Relaxed structures from a DFT study of the Σ3 (22-1)/(001)[1-10] asymmetric tilt grain boundary in CsCl-type RuAl

They can include metastable forms and reference structures, such as a clean host or a free molecule. Learned potentials proposed many of the starting structures, and made any amorphous part.

One form of the boundary (27 Al and 27 Ru atoms), relaxed in r2SCAN:
54
Lattice="4.2186 0 0 -2.1093 6.328 0.0011 2.1093 -2.5755 27.4879" pbc="T T T"
Al -1.055 3.164 0
Ru 1.055 4.569 0.492
Al -1.055 5.977 1.005
Ru 3.164 1.054 1.483
Al 1.055 2.465 2.001
Ru -1.055 3.865 2.486
Al 1.055 5.268 2.968
Ru 1.055 0.362 3.5
Al 3.164 1.76 3.952
Ru 1.055 3.157 4.511
Al -1.055 4.625 4.929
Ru 3.164 -0.34 5.491
Al 1.055 1.02 6.009
Ru 3.164 2.526 6.492
Al 1.055 3.895 6.903
Ru -1.055 5.225 7.615
Ru 3.164 0.668 7.893
Al 3.164 3.014 9.197
Al 1.055 0.85 9.34
Al 1.055 4.955 9.406
Ru 3.164 0.864 10.698
Ru -1.055 5.019 10.744
Ru 1.055 2.916 10.792
Al 1.055 0.793 12.249
Al 3.164 2.939 12.271
Al 1.055 5.068 12.259
Ru 1.055 -1.285 13.744
Ru 3.164 0.831 13.74
Ru 1.055 2.926 13.749
Al 3.164 -1.311 15.229
Al 1.055 0.818 15.218
Al 3.164 2.964 15.24
Ru 5.273 -1.262 16.744
Ru 3.164 0.841 16.697
Ru 1.055 2.893 16.79
Al 3.164 -1.198 18.082
Al 3.164 2.907 18.148
Al 1.055 0.743 18.291
Ru 1.055 3.089 19.595
Ru 5.273 -1.468 19.873
Al 3.164 -0.138 20.585
Ru 1.055 1.231 20.997
Al 3.164 2.737 21.48
Ru 1.055 4.097 21.997
Al 5.273 -0.868 22.56
Ru 3.164 0.6 22.977
Al 1.055 1.997 23.536
Ru 3.164 3.395 23.988
Al 3.164 -1.511 24.52
Ru 5.273 -0.108 25.003
Al 3.164 1.292 25.487
Ru 1.055 2.703 26.006
Al 5.273 -2.22 26.483
Ru 3.164 -0.812 26.996

One form of the boundary (56 Al and 56 Ru atoms), relaxed in r2SCAN:
112
Lattice="8.4373 0 -0.0011 -2.1093 6.328 0.0003 -0.1548 2.5971 28.2438" pbc="T T T"
Ru 2.106 0.006 0.003
Ru 4.219 6.322 -0.003
Al -0.005 1.397 0.499
Al 4.22 1.389 0.478
Ru 2.112 2.811 0.989
Ru 6.325 2.814 1.004
Al 0.002 4.21 1.469
Al 4.219 4.234 1.494
Ru 2.098 5.618 2.003
Ru 6.346 5.613 2.02
Al 2.097 0.74 2.504
Al 6.337 0.697 2.476
Ru 4.213 2.097 2.939
Ru -0.005 2.125 2.992
Al 2.107 3.514 3.484
Al 6.32 3.497 3.494
Ru 4.229 4.922 4.006
Ru 0.011 4.985 3.982
Al 2.11 6.293 4.449
Al 6.341 6.267 4.483
Ru 6.342 1.368 4.977
Ru 2.068 1.396 5.096
Al 4.152 2.848 5.273
Al -0.009 3.009 5.348
Ru 2.119 4.193 6.099
Al 4.242 5.605 6.445
Ru 6.193 3.563 6.576
Ru -0.134 5.618 6.594
Ru 4.274 0.963 6.783
Ru -0.144 1.106 6.795
Al 4.119 3.321 8.135
Al -0.079 3.408 8.145
Al 2.06 1.323 8.151
Al 6.252 1.447 8.25
Al 1.925 5.433 8.303
Al 6.354 5.48 8.284
Ru 4.138 5.522 9.539
Ru -0.059 1.312 9.637
Ru 2.037 3.381 9.619
Ru 4.128 1.291 9.661
Ru 6.235 3.437 9.665
Ru -0.079 5.508 9.706
Al 6.257 1.285 11.128
Al -0.077 3.395 11.145
Al 4.132 3.423 11.128
Al 2.057 5.506 11.145
Al 2.027 1.304 11.162
Al 6.222 5.539 11.152
Ru -0.085 1.301 12.641
Ru 4.146 1.3 12.626
Ru 2.031 3.41 12.636
Ru 6.247 3.404 12.623
Ru -0.078 5.515 12.63
Ru 4.139 5.518 12.634
Al 2.036 1.299 14.118
Al -0.081 3.413 14.123
Al 4.14 3.404 14.12
Al 2.029 5.521 14.124
Al 6.251 5.512 14.12
Al 4.134 7.626 14.126
Ru 2.031 3.408 15.61
Ru 6.247 3.41 15.614
Ru -0.077 5.522 15.62
Ru 4.139 5.516 15.608
Ru 2.024 7.626 15.618
Ru 6.255 7.625 15.603
Al -0.052 3.386 17.091
Al 4.112 3.419 17.099
Al 2.038 5.502 17.116
Al 6.246 5.531 17.099
Al -0.088 7.64 17.116
Al 4.143 7.622 17.082
Ru 6.249 3.417 18.538
Ru -0.065 5.489 18.579
Ru 4.132 5.544 18.624
Ru 2.041 7.635 18.583
Ru 6.228 7.613 18.607
Ru 2.031 3.403 18.705
Al 4.245 3.492 19.941
Al -0.185 3.445 19.96
Al -0.083 7.478 19.994
Al 6.248 5.518 20.099
Al 2.051 5.605 20.108
Al 4.11 7.602 20.093
Ru 6.313 7.82 21.448
Ru 1.895 7.963 21.461
Ru 6.304 3.307 21.65
Ru -0.023 5.362 21.668
Al 1.927 3.321 21.799
Ru 4.05 4.732 22.144
Al 6.178 5.916 22.896
Al 2.017 6.078 22.971
Ru 4.101 7.53 23.148
Ru -0.173 7.558 23.267
Al 4.06 2.633 23.795
Al -0.171 2.659 23.761
Ru 1.94 4.004 24.238
Ru 6.159 3.94 24.262
Al -0.151 5.428 24.75
Al 4.062 5.411 24.76
Ru 1.956 6.828 25.304
Ru 6.174 6.801 25.252
Al 4.073 8.185 25.74
Al -0.168 8.228 25.768
Ru -0.176 3.313 26.224
Ru 4.072 3.307 26.24
Al 1.95 4.692 26.75
Al 6.168 4.715 26.775
Ru -0.155 6.112 27.24
Ru 4.058 6.114 27.255
Al 6.174 7.529 27.745
Al 1.95 7.536 27.766

One form of the boundary (56 Al and 56 Ru atoms), relaxed in r2SCAN:
112
Lattice="8.4373 0 -0.0019 -2.1093 6.328 -0.0013 -2.1043 -3.6152 28.1425" pbc="T T T"
Al 6.316 0.008 -0.004
Al 0.005 6.312 0.003
Ru 0.009 1.395 0.478
Ru 4.209 1.405 0.486
Al 2.101 2.834 1.04
Al 6.337 2.818 1.001
Ru -0.003 4.222 1.505
Ru 4.222 4.209 1.455
Al -2.112 5.625 2.018
Al 2.112 5.618 2.013
Ru 2.116 0.711 2.48
Ru 6.322 0.714 2.48
Al 0.003 2.052 2.907
Al 4.217 2.087 2.93
Ru 2.112 3.529 3.59
Ru 6.331 3.531 3.552
Al 4.211 4.972 3.83
Al 0.008 5.014 3.939
Ru -0.041 -0.063 4.611
Ru 4.256 -0.025 4.595
Al 2.108 1.38 4.924
Al 6.326 1.42 4.909
Ru -0.027 2.914 5.292
Ru 4.253 2.987 5.36
Al 2.046 3.837 6.34
Al 6.399 3.846 6.393
Ru 2.111 -0.758 6.482
Al 6.328 -0.755 6.619
Al 0.08 1.124 6.813
Al 4.134 1.112 6.806
Ru 6.334 1.413 7.973
Ru 0.024 3.492 8.042
Ru 4.192 3.488 8.009
Ru 2.101 1.374 8.139
Ru -0.005 -0.808 8.18
Ru 4.219 -0.814 8.171
Al 2.111 -0.761 9.608
Al 6.324 -0.731 9.619
Al -0.024 1.358 9.622
Al 4.242 1.378 9.599
Al -2.112 3.427 9.593
Al 2.11 3.455 9.638
Ru 0.002 -0.764 11.087
Ru 4.217 -0.747 11.089
Ru 2.113 1.342 11.088
Ru 6.324 1.353 11.089
Ru -0.007 3.463 11.081
Ru 4.224 3.467 11.083
Al 2.108 -0.763 12.589
Al 6.329 -0.758 12.579
Al -0.001 1.353 12.575
Al 4.219 1.361 12.579
Al -2.111 3.458 12.581
Al 2.11 3.46 12.573
Ru -0.001 -0.758 14.069
Ru 4.217 -0.755 14.069
Ru 2.109 1.352 14.07
Ru 6.327 1.352 14.069
Ru 0 3.46 14.072
Ru 4.218 3.462 14.072
Al 2.108 -0.755 15.568
Al 6.328 -0.754 15.56
Al -0.002 1.344 15.562
Al 4.219 1.352 15.566
Al -2.112 3.463 15.562
Al 2.11 3.468 15.552
Ru -0.007 -0.762 17.058
Ru 4.225 -0.758 17.06
Ru -2.107 1.352 17.052
Ru 2.104 1.362 17.053
Ru 0.001 3.452 17.052
Ru 4.215 3.469 17.054
Al 2.107 -0.75 18.503
Al 6.329 -0.722 18.548
Al -0.025 1.327 18.542
Al 4.241 1.347 18.519
Al -2.107 3.436 18.522
Al 2.106 3.466 18.533
Ru 2.116 1.33 20.002
Ru -0.002 3.519 19.97
Ru 4.222 3.513 19.961
Ru 0.025 -0.783 20.132
Ru 4.193 -0.787 20.099
Ru -2.117 1.291 20.168
Al 0.083 1.593 21.335
Al 4.138 1.581 21.328
Al -2.111 3.459 21.522
Al 6.256 -1.141 21.746
Ru 2.106 3.463 21.659
Al 2.171 -1.133 21.801
Ru -0.036 -0.282 22.781
Ru 4.244 -0.209 22.849
Al -2.108 1.285 23.232
Al 2.11 1.325 23.217
Ru -0.039 2.73 23.546
Ru 4.258 2.768 23.53
Al 4.209 -2.31 24.202
Al 0.006 -2.267 24.311
Ru -2.114 -0.826 24.589
Ru 2.105 -0.824 24.551
Al 0 0.618 25.211
Al 4.214 0.653 25.234
Ru -2.105 1.991 25.661
Ru 2.101 1.994 25.661
Al 2.105 -2.913 26.128
Al 6.329 -2.921 26.123
Ru 4.221 -1.517 26.636
Ru -0.005 -1.504 26.686
Al -2.119 -0.113 27.14
Al 2.116 -0.129 27.101
Ru 0.009 1.3 27.655
Ru 4.208 1.31 27.663

One form of the boundary (29 Al and 29 Ru atoms), relaxed in r2SCAN:
58
Lattice="4.2186 0 0 -2.1093 6.328 0.0007 0 0.6274 29.3915" pbc="T T T"
Ru 0 0 0
Al 2.109 1.401 0.501
Ru 0 2.81 0.982
Al 2.109 4.22 1.502
Ru 0 5.623 1.984
Al 0 0.699 2.491
Ru 2.109 2.108 2.984
Al 0 3.512 3.456
Ru 2.109 4.908 3.99
Al 0 6.362 4.471
Ru 0 1.429 4.979
Al 2.109 2.793 5.479
Ru 0 4.286 6.023
Al 2.109 5.621 6.38
Ru 2.109 0.621 7.169
Al 0 2.2 7.274
Ru 0 4.547 8.533
Al 2.109 2.523 8.833
Al 0 0.19 8.876
Ru 2.109 0.296 10.201
Ru 0 2.463 10.168
Ru 2.109 4.526 10.214
Al 0 0.324 11.727
Al 2.109 2.417 11.729
Al 0 4.539 11.731
Ru 2.109 0.314 13.196
Ru 0 2.425 13.202
Ru 2.109 4.535 13.187
Al 0 0.315 14.696
Al 2.109 2.422 14.691
Al 0 4.536 14.701
Ru 0 2.423 16.204
Ru 2.109 4.534 16.189
Ru 0 6.645 16.196
Al 2.109 2.419 17.66
Al 0 4.541 17.662
Al 2.109 6.635 17.664
Ru 0 2.433 19.178
Ru 2.109 4.495 19.223
Ru 0 6.662 19.19
Al 0 0.441 20.514
Al 0 4.436 20.559
Ru 2.109 2.411 20.858
Al 2.109 4.759 22.118
Ru 0 6.337 22.222
Al 0 1.337 23.011
Ru 2.109 2.673 23.368
Al 0 4.166 23.912
Ru 2.109 5.529 24.412
Al 2.109 0.597 24.921
Ru 0 2.05 25.401
Al 2.109 3.446 25.936
Ru 0 4.85 26.408
Al 2.109 6.26 26.9
Ru 2.109 1.336 27.407
Al 0 2.739 27.889
Ru 2.109 4.148 28.41
Al 0 5.557 28.89
